Relaxed structures: YTi2S4I

Biaxial strain was applied to YTi2S4I in the (001) plane. Positive strain is tensile. Indices refer to the conventional cell of the ordered crystal (P4/mmm). The atoms and the rest of the lattice relaxed, so that the only stress is the imposed one.

YTi2S4I (P4/mmm), -1% biaxial strain in the (001) plane, relaxed in r2SCAN (VASP):
{"group": "P4/mmm", "cell": {"a": 4.644, "c": 9.445}, "sites": [["I", "1a", 0, 0, 0], ["S", "4i", 0, 0.5, 0.3232], ["Ti", "2g", 0, 0, 0.2912], ["Y", "1d", 0.5, 0.5, 0.5]]}

YTi2S4I (P4/mmm), -1% biaxial strain in the (001) plane, relaxed in PBEsol (VASP):
{"group": "P4/mmm", "cell": {"a": 4.609, "c": 9.089}, "sites": [["I", "1a", 0, 0, 0], ["S", "4i", 0, 0.5, 0.3179], ["Ti", "2g", 0, 0, 0.2987], ["Y", "1d", 0.5, 0.5, 0.5]]}

YTi2S4I (P4/mmm), -2% biaxial strain in the (001) plane, relaxed in r2SCAN (VASP):
{"group": "P4/mmm", "cell": {"a": 4.597, "c": 9.536}, "sites": [["I", "1a", 0, 0, 0], ["S", "4i", 0, 0.5, 0.3243], ["Ti", "2g", 0, 0, 0.2878], ["Y", "1d", 0.5, 0.5, 0.5]]}

YTi2S4I (P4/mmm), -2% biaxial strain in the (001) plane, relaxed in PBEsol (VASP):
{"group": "P4/mmm", "cell": {"a": 4.562, "c": 9.142}, "sites": [["I", "1a", 0, 0, 0], ["S", "4i", 0, 0.5, 0.3182], ["Ti", "2g", 0, 0, 0.2968], ["Y", "1d", 0.5, 0.5, 0.5]]}

YTi2S4I (P4/mmm), -3% biaxial strain in the (001) plane, relaxed in r2SCAN (VASP):
{"group": "P4/mmm", "cell": {"a": 4.55, "c": 9.755}, "sites": [["I", "1a", 0, 0, 0], ["S", "4i", 0, 0.5, 0.3282], ["Ti", "2g", 0, 0, 0.2806], ["Y", "1d", 0.5, 0.5, 0.5]]}

YTi2S4I (P4/mmm), -3% biaxial strain in the (001) plane, relaxed in PBEsol (VASP):
{"group": "P4/mmm", "cell": {"a": 4.516, "c": 9.239}, "sites": [["I", "1a", 0, 0, 0], ["S", "4i", 0, 0.5, 0.3196], ["Ti", "2g", 0, 0, 0.293], ["Y", "1d", 0.5, 0.5, 0.5]]}

YTi2S4I (P4/mmm), -3% biaxial strain in the (001) plane, other dimensions held, relaxed in r2SCAN (VASP):
{"group": "P4/mmm", "cell": {"a": 4.55, "c": 9.372}, "sites": [["I", "1a", 0, 0, 0], ["S", "4i", 0, 0.5, 0.322], ["Ti", "2g", 0, 0, 0.2891], ["Y", "1d", 0.5, 0.5, 0.5]]}

YTi2S4I (P4/mmm), -3% biaxial strain in the (001) plane, other dimensions held, relaxed in PBEsol (VASP):
{"group": "P4/mmm", "cell": {"a": 4.516, "c": 9.05}, "sites": [["I", "1a", 0, 0, 0], ["S", "4i", 0, 0.5, 0.3164], ["Ti", "2g", 0, 0, 0.2976], ["Y", "1d", 0.5, 0.5, 0.5]]}
